Relaxed structures: Cmc21 Cs2S3(110) on P63/mmc InSe(0001)

1 cell of Cs2S3(110) on 4 of InSe(0001), with [1-10] along [1-100]; the film is strained by +4.3% and +0.8% in the plane and −1.6% along its normal. The learned potential PET-MAD placed the film on the substrate, for up to three pairs of terminations. DFT then relaxed up to 6 Å on each side of the interface, with the rest of the substrate held and the rest of the film rigid, and the same atoms of each slab alone.

The interface (12 Cs, 24 In, 18 S and 24 Se atoms), relaxed in r2SCAN+rVV10:
78
Lattice="0 6.9726 0 -8.0513 0 0 0 0 56" pbc="T T F"
Se -8.045 2.33 6.86
Se -4.019 2.33 6.86
Se -6.032 5.816 6.86
Se -2.006 5.816 6.86
In -6.033 1.17 8.129
In -2.007 1.17 8.129
In -8.045 4.656 8.129
In -4.02 4.656 8.129
In -6.038 1.162 10.927
In -2.013 1.162 10.927
In -4.026 4.648 10.927
In 0 4.648 10.927
Se -4.026 2.324 12.194
Se 0 2.324 12.194
Se -6.038 5.81 12.194
Se -2.013 5.81 12.194
Se -6.038 1.162 15.323
Se -2.013 1.162 15.323
Se -4.026 4.648 15.323
Se 0 4.648 15.323
In -4.026 2.324 16.591
In 0 2.324 16.591
In -6.038 5.81 16.591
In -2.013 5.81 16.591
In -4.026 2.324 19.382
In 0 2.324 19.382
In -6.038 5.81 19.382
In -2.013 5.81 19.382
Se -6.038 1.162 20.65
Se -2.013 1.162 20.65
Se -4.026 4.648 20.65
Se 0 4.648 20.65
Se -4.026 2.324 23.779
Se 0 2.324 23.779
Se -6.038 5.81 23.779
Se -2.013 5.81 23.779
In -2.013 1.163 25.048
In -4.02 4.645 25.037
In -0.003 4.655 25.046
In -6.039 1.165 25.054
In -2.009 1.129 27.846
In -3.988 4.643 27.814
In -0.017 4.632 27.83
In -6.049 1.174 27.851
Se -4.017 2.315 29.114
Se -0.015 2.321 29.113
Se -6.015 5.792 29.055
Se -2.011 5.794 29.143
S -7.263 0.099 31.856
Cs -6.183 3.58 32.06
S -0.378 1.297 33.082
Cs -3.954 0.235 33.341
S -3.243 3.724 33.92
S -7.295 1.826 34.748
Cs -0.2 5.365 34.878
S -4.447 4.462 35.461
S -3.333 5.894 36.509
Cs -2.028 2.353 36.902
Cs -6.043 1.006 37.795
S -7.313 4.492 38.078
S -0.436 5.863 39.138
Cs -4.218 4.894 39.792
S -3.28 1.357 40.108
S -7.352 6.513 40.76
Cs -0.205 3.001 41.069
S -4.457 2.041 41.692
S -3.32 3.406 42.782
Cs -2.028 6.942 43.084
Cs -6.043 5.595 43.976
S -7.313 2.108 44.26
S -0.445 3.467 45.327
Cs -4.2 2.628 46.057
S -3.258 6.12 46.211
S -7.382 4.131 46.967
Cs -0.012 0.65 47.301
S -4.311 6.761 47.896
S -3.059 0.938 49.078
Cs -2.213 4.439 49.1

The strained slab of Cmc21 Cs2S3(110) alone (12 Cs and 18 S atoms), relaxed in r2SCAN+rVV10:
30
Lattice="0 6.9726 0 -8.0513 0 0 0 0 30.72" pbc="T T F"
S -7.081 0.024 6.742
Cs -6.234 3.502 6.736
S -0.285 1.192 7.907
Cs -4.002 0.313 8.469
S -3.333 3.798 8.819
S -7.281 1.817 9.598
Cs -0.159 5.322 9.753
S -4.459 4.483 10.44
S -3.271 5.842 11.504
Cs -2.03 2.366 11.826
Cs -6.045 1.019 12.719
S -7.315 4.505 13.002
S -0.439 5.876 14.062
Cs -4.22 4.907 14.716
S -3.282 1.369 15.032
S -7.354 6.526 15.683
Cs -0.207 3.014 15.992
S -4.459 2.053 16.616
S -3.322 3.419 17.706
Cs -2.03 6.955 18.008
Cs -6.045 5.608 18.9
S -7.315 2.121 19.183
S -0.448 3.48 20.251
Cs -4.202 2.641 20.981
S -3.26 6.133 21.135
S -7.385 4.144 21.89
Cs -0.014 0.663 22.225
S -4.313 6.774 22.82
S -3.061 0.95 24.002
Cs -2.215 4.451 24.023
